Relaxed structures from a DFT study of P at the coincidence interface of Cu(111) with bcc Ta(110)

They can include metastable forms and reference structures, such as a clean host or a free molecule. Learned potentials proposed many of the starting structures, and made any amorphous part.

A periodic cell (Cu97PTa40), relaxed in r2SCAN with the first 24 atoms held:
138
Lattice="7.5846 4.379 0 -2.5282 8.7579 0 0.9129 1.7468 23.9855" pbc="T T T"
Ta 0.338 3.872 20.048
Ta 3.619 4.77 20.002
Ta 6.896 5.652 20.015
Ta 4.634 7.392 20.05
Ta -0.975 8.268 20.037
Ta 0.043 10.903 19.997
Ta 3.338 11.817 20.033
Ta 1.357 6.507 20.109
Ta 2.33 9.189 20.098
Ta 5.619 10.016 20.083
Cu 1.108 2.26 22.237
Cu 2.27 4.449 22.222
Cu 5.094 4.63 22.236
Cu 1.385 11.192 22.22
Cu 3.554 6.615 22.31
Cu 6.22 6.824 22.319
Cu 0.084 9.008 22.298
Cu 5.026 13.202 22.303
Cu 4.904 8.844 22.408
Cu 3.815 10.988 22.425
Cu 6.289 11.154 22.401
Cu 7.389 9.021 22.455
Cu 1.112 6.769 22.619
Cu 2.482 8.844 22.604
Cu 2.817 2.097 0.336
Cu 0.259 2.053 0.413
Cu 6.597 4.246 0.392
Cu 4.072 4.256 0.401
Cu -0.964 8.68 0.373
Cu 2.814 10.822 0.416
Cu 1.532 4.219 0.501
Cu 5.319 6.429 0.505
Cu 4.083 8.611 0.517
Cu 1.541 8.656 0.506
Cu 5.358 10.848 0.455
Cu -1.022 4.25 0.593
Cu 2.814 6.391 0.556
Cu 0.253 6.47 0.601
Cu 1.569 1.358 2.467
Cu 2.83 3.531 2.5
Cu 5.357 3.535 2.483
Cu 6.621 5.716 2.504
Cu 1.55 10.114 2.507
Cu 4.067 10.101 2.529
Cu 5.352 12.304 2.49
Cu 0.282 3.516 2.556
Cu -1.014 5.72 2.603
Cu 1.53 5.705 2.584
Cu 4.082 5.702 2.556
Cu 0.265 7.93 2.571
Cu 2.793 7.896 2.571
Cu 5.314 7.891 2.596
Cu 0.311 0.624 4.556
Cu 1.567 2.811 4.573
Cu 4.093 2.807 4.559
Cu 0.264 4.992 4.627
Cu 2.809 4.996 4.592
Cu 5.36 4.998 4.57
Cu -0.999 7.182 4.636
Cu 1.524 7.175 4.638
Cu 4.059 7.17 4.643
Cu 6.605 7.183 4.603
Cu 0.29 9.383 4.597
Cu 2.804 9.357 4.606
Cu 5.305 9.366 4.646
Cu 4.085 11.566 4.575
Cu 0.311 2.096 6.613
Cu 2.823 2.075 6.645
Cu 1.541 4.284 6.641
Cu 4.071 4.266 6.593
Cu 6.636 4.269 6.606
Cu 2.823 10.804 6.626
Cu 0.275 6.453 6.72
Cu 2.794 6.454 6.698
Cu 5.35 6.468 6.66
Cu -0.953 8.629 6.676
Cu 1.552 8.627 6.697
Cu 4.057 8.621 6.741
Cu 6.585 8.683 6.677
Cu 5.317 10.829 6.722
P 6.658 5.735 8.559
Cu 2.824 12.244 8.581
Cu 1.507 1.371 8.717
Cu 0.305 3.575 8.694
Cu 2.806 3.586 8.65
Cu 4.078 5.761 8.686
Cu 1.542 10.084 8.705
Cu 1.559 5.731 8.804
Cu -0.97 5.752 8.809
Cu 0.285 7.927 8.796
Cu 5.372 7.939 8.796
Cu 4.057 10.06 8.84
Cu 5.31 12.28 8.777
Cu 2.813 7.887 8.875
Cu 5.482 4.975 10.496
Cu 4.083 2.909 10.591
Cu 6.767 7.081 10.729
Cu 1.671 2.901 10.806
Cu 0.214 9.508 10.773
Cu 0.346 4.908 10.871
Cu 3.033 5.129 10.882
Cu -0.986 7.282 10.891
Cu 5.465 9.466 10.95
Cu 3.938 11.463 10.93
Cu 5.336 13.697 10.855
Cu 1.475 7.093 10.969
Cu 4.292 7.301 10.989
Cu 2.636 9.296 10.984
Ta 5.229 5.209 13.036
Ta 0.97 1.713 13.114
Ta 1.952 4.339 13.142
Ta 6.249 7.853 13.132
Ta 1.726 11.285 13.092
Ta -0.313 6.074 13.179
Ta 2.961 6.948 13.2
Ta 0.718 8.665 13.162
Ta 4.012 9.572 13.195
Ta 5.029 12.208 13.163
Ta 0.324 3.891 15.43
Ta 3.619 4.756 15.397
Ta 6.89 5.648 15.385
Ta -0.943 8.265 15.447
Ta 0.076 10.887 15.401
Ta 3.357 11.773 15.419
Ta 1.336 6.514 15.48
Ta 4.619 7.387 15.458
Ta 2.352 9.143 15.472
Ta 5.628 10.017 15.475
Ta 0.957 1.704 17.716
Ta 1.969 4.336 17.732
Ta 5.248 5.209 17.711
Ta 1.705 11.338 17.72
Ta 4.998 12.218 17.749
Ta -0.31 6.073 17.799
Ta 2.973 6.967 17.785
Ta 6.261 7.828 17.759
Ta 0.701 8.706 17.774
Ta 3.983 9.595 17.796

A periodic cell (Cu98PTa40), relaxed in r2SCAN with the first 24 atoms held:
139
Lattice="7.5846 4.379 0 -2.5282 8.7579 0 0.9129 1.7468 23.9855" pbc="T T T"
Ta 0.338 3.872 20.048
Ta 3.619 4.77 20.002
Ta 6.896 5.652 20.015
Ta 4.634 7.392 20.05
Ta -0.975 8.268 20.037
Ta 0.043 10.903 19.997
Ta 3.338 11.817 20.033
Ta 1.357 6.507 20.109
Ta 2.33 9.189 20.098
Ta 5.619 10.016 20.083
Cu 1.108 2.26 22.237
Cu 2.27 4.449 22.222
Cu 5.094 4.63 22.236
Cu 1.385 11.192 22.22
Cu 3.554 6.615 22.31
Cu 6.22 6.824 22.319
Cu 0.084 9.008 22.298
Cu 5.026 13.202 22.303
Cu 4.904 8.844 22.408
Cu 3.815 10.988 22.425
Cu 6.289 11.154 22.401
Cu 7.389 9.021 22.455
Cu 1.112 6.769 22.619
Cu 2.482 8.844 22.604
Cu 2.838 2.12 0.327
Cu 0.28 2.074 0.406
Cu 4.093 4.277 0.393
Cu 6.619 4.265 0.386
Cu -0.939 8.702 0.362
Cu 2.836 10.842 0.411
Cu 5.383 10.869 0.442
Cu 1.552 4.242 0.497
Cu 5.339 6.447 0.5
Cu 4.106 8.631 0.507
Cu 1.563 8.678 0.499
Cu -1.001 4.268 0.589
Cu 2.835 6.416 0.553
Cu 0.275 6.488 0.595
Cu 1.612 1.397 2.448
Cu 0.323 3.555 2.545
Cu 2.875 3.571 2.483
Cu 5.396 3.574 2.47
Cu 4.12 5.742 2.546
Cu 6.662 5.753 2.491
Cu 4.109 10.139 2.511
Cu 1.591 10.154 2.499
Cu 5.396 12.341 2.47
Cu 1.571 5.744 2.579
Cu -0.973 5.758 2.59
Cu 2.832 7.941 2.559
Cu 5.354 7.93 2.583
Cu 0.308 7.968 2.555
Cu 0.372 0.678 4.528
Cu 1.634 2.866 4.541
Cu 4.158 2.869 4.549
Cu 5.421 5.055 4.55
Cu 4.147 11.618 4.545
Cu 0.32 5.044 4.614
Cu 2.874 5.049 4.58
Cu -0.936 7.241 4.611
Cu 1.585 7.235 4.623
Cu 4.113 7.23 4.616
Cu 6.662 7.236 4.582
Cu 0.35 9.438 4.578
Cu 2.864 9.423 4.595
Cu 5.37 9.419 4.626
Cu 0.393 2.162 6.574
Cu 2.914 2.16 6.612
Cu 6.711 4.338 6.575
Cu 1.629 4.352 6.607
Cu 4.178 4.357 6.592
Cu 5.418 6.538 6.628
Cu -0.9 8.717 6.649
Cu 2.907 10.895 6.623
Cu 0.338 6.527 6.689
Cu 2.872 6.527 6.671
Cu 1.621 8.711 6.681
Cu 4.134 8.695 6.705
Cu 6.661 8.716 6.668
Cu 5.4 10.891 6.676
Cu 0.41 3.649 8.637
Cu 5.464 3.624 8.603
Cu 2.924 3.684 8.619
Cu 6.751 5.826 8.579
Cu 1.664 1.466 8.655
Cu 1.635 5.821 8.73
Cu 4.18 5.853 8.682
Cu 1.656 10.212 8.701
Cu 5.414 12.346 8.709
Cu -0.897 5.822 8.77
Cu 0.365 8.023 8.757
Cu 2.893 7.98 8.811
Cu 5.449 8.011 8.775
Cu 4.155 10.138 8.774
Cu 4.169 3.065 10.649
Cu 5.53 5.115 10.556
Cu 1.744 3.005 10.7
Cu 6.86 7.264 10.666
Cu -2.07 9.422 10.657
Cu 0.416 5.053 10.793
Cu 2.997 5.235 10.809
Cu 0.363 9.609 10.771
Cu 4.042 11.545 10.806
Cu 1.551 7.235 10.86
Cu -0.898 7.35 10.865
Cu 2.763 9.405 10.899
Cu 4.307 7.376 10.952
Cu 5.524 9.535 10.96
P 6.784 5.621 12.479
Ta 4.622 4.966 13.044
Ta 1.409 1.751 13.066
Ta 1.85 4.396 13.099
Ta 0.722 8.535 13.145
Ta 1.71 11.068 13.1
Ta 5.072 12.139 13.137
Ta -0.359 6.045 13.154
Ta 2.888 6.997 13.183
Ta 6.181 7.882 13.169
Ta 4.01 9.545 13.184
Ta 6.863 5.616 15.308
Ta 0.31 3.857 15.429
Ta 3.326 11.755 15.405
Ta 3.524 4.727 15.508
Ta 1.282 6.496 15.509
Ta 4.584 7.35 15.463
Ta -0.971 8.244 15.453
Ta 2.363 9.114 15.505
Ta 5.602 9.993 15.468
Ta 0.094 10.852 15.497
Ta 0.93 1.683 17.711
Ta 1.936 4.323 17.75
Ta 5.249 5.2 17.715
Ta 1.706 11.32 17.741
Ta 4.981 12.212 17.738
Ta -0.339 6.064 17.803
Ta 2.967 6.96 17.798
Ta 6.252 7.811 17.752
Ta 0.682 8.686 17.794
Ta 3.986 9.585 17.801

A periodic cell (Cu97PTa40), relaxed in r2SCAN with the first 24 atoms held:
138
Lattice="7.5846 4.379 0 -2.5282 8.7579 0 0.9129 1.7468 23.9855" pbc="T T T"
Ta 0.338 3.872 20.048
Ta 3.619 4.77 20.002
Ta 6.896 5.652 20.015
Ta 4.634 7.392 20.05
Ta -0.975 8.268 20.037
Ta 0.043 10.903 19.997
Ta 3.338 11.817 20.033
Ta 1.357 6.507 20.109
Ta 2.33 9.189 20.098
Ta 5.619 10.016 20.083
Cu 1.108 2.26 22.237
Cu 2.27 4.449 22.222
Cu 5.094 4.63 22.236
Cu 1.385 11.192 22.22
Cu 3.554 6.615 22.31
Cu 6.22 6.824 22.319
Cu 0.084 9.008 22.298
Cu 5.026 13.202 22.303
Cu 4.904 8.844 22.408
Cu 3.815 10.988 22.425
Cu 6.289 11.154 22.401
Cu 7.389 9.021 22.455
Cu 1.112 6.769 22.619
Cu 2.482 8.844 22.604
Cu 2.811 2.102 0.334
Cu 0.254 2.058 0.415
Cu 4.068 4.261 0.402
Cu 6.592 4.25 0.393
Cu -0.969 8.684 0.374
Cu 2.808 10.826 0.42
Cu 1.527 4.226 0.502
Cu 5.315 6.435 0.507
Cu 4.078 8.617 0.516
Cu 1.534 8.663 0.505
Cu 5.352 10.854 0.456
Cu -1.026 4.256 0.59
Cu 2.81 6.399 0.558
Cu 0.248 6.476 0.599
Cu 1.561 1.368 2.466
Cu 2.824 3.541 2.494
Cu 5.348 3.545 2.489
Cu 6.613 5.726 2.508
Cu 1.538 10.124 2.513
Cu 4.055 10.111 2.533
Cu 5.343 12.314 2.492
Cu 0.277 3.53 2.553
Cu -1.023 5.732 2.599
Cu 1.524 5.719 2.586
Cu 4.074 5.714 2.556
Cu 0.255 7.939 2.571
Cu 2.78 7.913 2.57
Cu 5.306 7.908 2.59
Cu 0.299 0.632 4.559
Cu 1.561 2.824 4.558
Cu 4.083 2.823 4.565
Cu 0.251 5.011 4.625
Cu 2.806 5.008 4.59
Cu 5.353 5.011 4.574
Cu -1.013 7.197 4.637
Cu 1.51 7.195 4.642
Cu 4.044 7.191 4.623
Cu 6.595 7.201 4.588
Cu 0.273 9.391 4.605
Cu 2.784 9.376 4.621
Cu 4.075 11.573 4.579
Cu 5.294 9.381 4.65
Cu 0.295 2.113 6.593
Cu 2.816 2.104 6.635
Cu 1.532 4.304 6.619
Cu 4.086 4.298 6.612
Cu 6.621 4.273 6.615
Cu 5.335 6.493 6.633
Cu 0.244 6.479 6.724
Cu 2.776 6.477 6.676
Cu 4.028 8.643 6.74
Cu -0.998 8.658 6.698
Cu 1.518 8.65 6.728
Cu 6.572 8.667 6.672
Cu 2.806 10.831 6.651
Cu 5.303 10.834 6.732
Cu 5.349 3.538 8.633
Cu 2.79 3.63 8.625
Cu 6.634 5.746 8.595
Cu 1.518 1.413 8.683
Cu 0.285 3.587 8.661
Cu 4.074 5.812 8.652
Cu 1.533 10.136 8.732
Cu -0.986 5.74 8.788
Cu 1.534 5.757 8.76
Cu 0.237 7.954 8.824
Cu 5.347 7.968 8.78
Cu 5.302 12.261 8.789
Cu 2.773 7.911 8.877
Cu 4.03 10.078 8.857
Cu 5.346 5.06 10.54
Cu 3.942 3.015 10.631
Cu 1.564 2.904 10.746
Cu 6.715 7.111 10.691
Cu 0.332 4.904 10.848
Cu 2.92 5.247 10.826
Cu 0.197 9.599 10.795
Cu 5.236 13.699 10.796
Cu 3.773 11.54 10.941
Cu 1.4 7.162 10.953
Cu 4.285 7.408 10.981
Cu 2.62 9.346 10.99
Cu 5.477 9.658 10.98
P -0.916 7.545 11.147
Ta 0.971 1.704 13.093
Ta 1.975 4.305 13.106
Ta 5.248 5.201 13.059
Ta 6.259 7.841 13.11
Ta 1.77 11.282 13.102
Ta -0.299 6.058 13.169
Ta 2.96 6.928 13.18
Ta 0.735 8.681 13.184
Ta 4.011 9.541 13.216
Ta 5.015 12.178 13.154
Ta 0.337 3.878 15.413
Ta 3.622 4.741 15.394
Ta 6.902 5.64 15.388
Ta 4.626 7.367 15.449
Ta 0.079 10.877 15.392
Ta 3.373 11.765 15.434
Ta 1.344 6.497 15.473
Ta -0.943 8.258 15.45
Ta 2.357 9.13 15.479
Ta 5.641 10 15.479
Ta 0.96 1.7 17.718
Ta 1.97 4.331 17.729
Ta 5.25 5.206 17.712
Ta 1.707 11.334 17.727
Ta -0.305 6.068 17.797
Ta 2.973 6.959 17.781
Ta 6.264 7.826 17.757
Ta 0.703 8.7 17.779
Ta 3.987 9.587 17.794
Ta 5.002 12.212 17.75
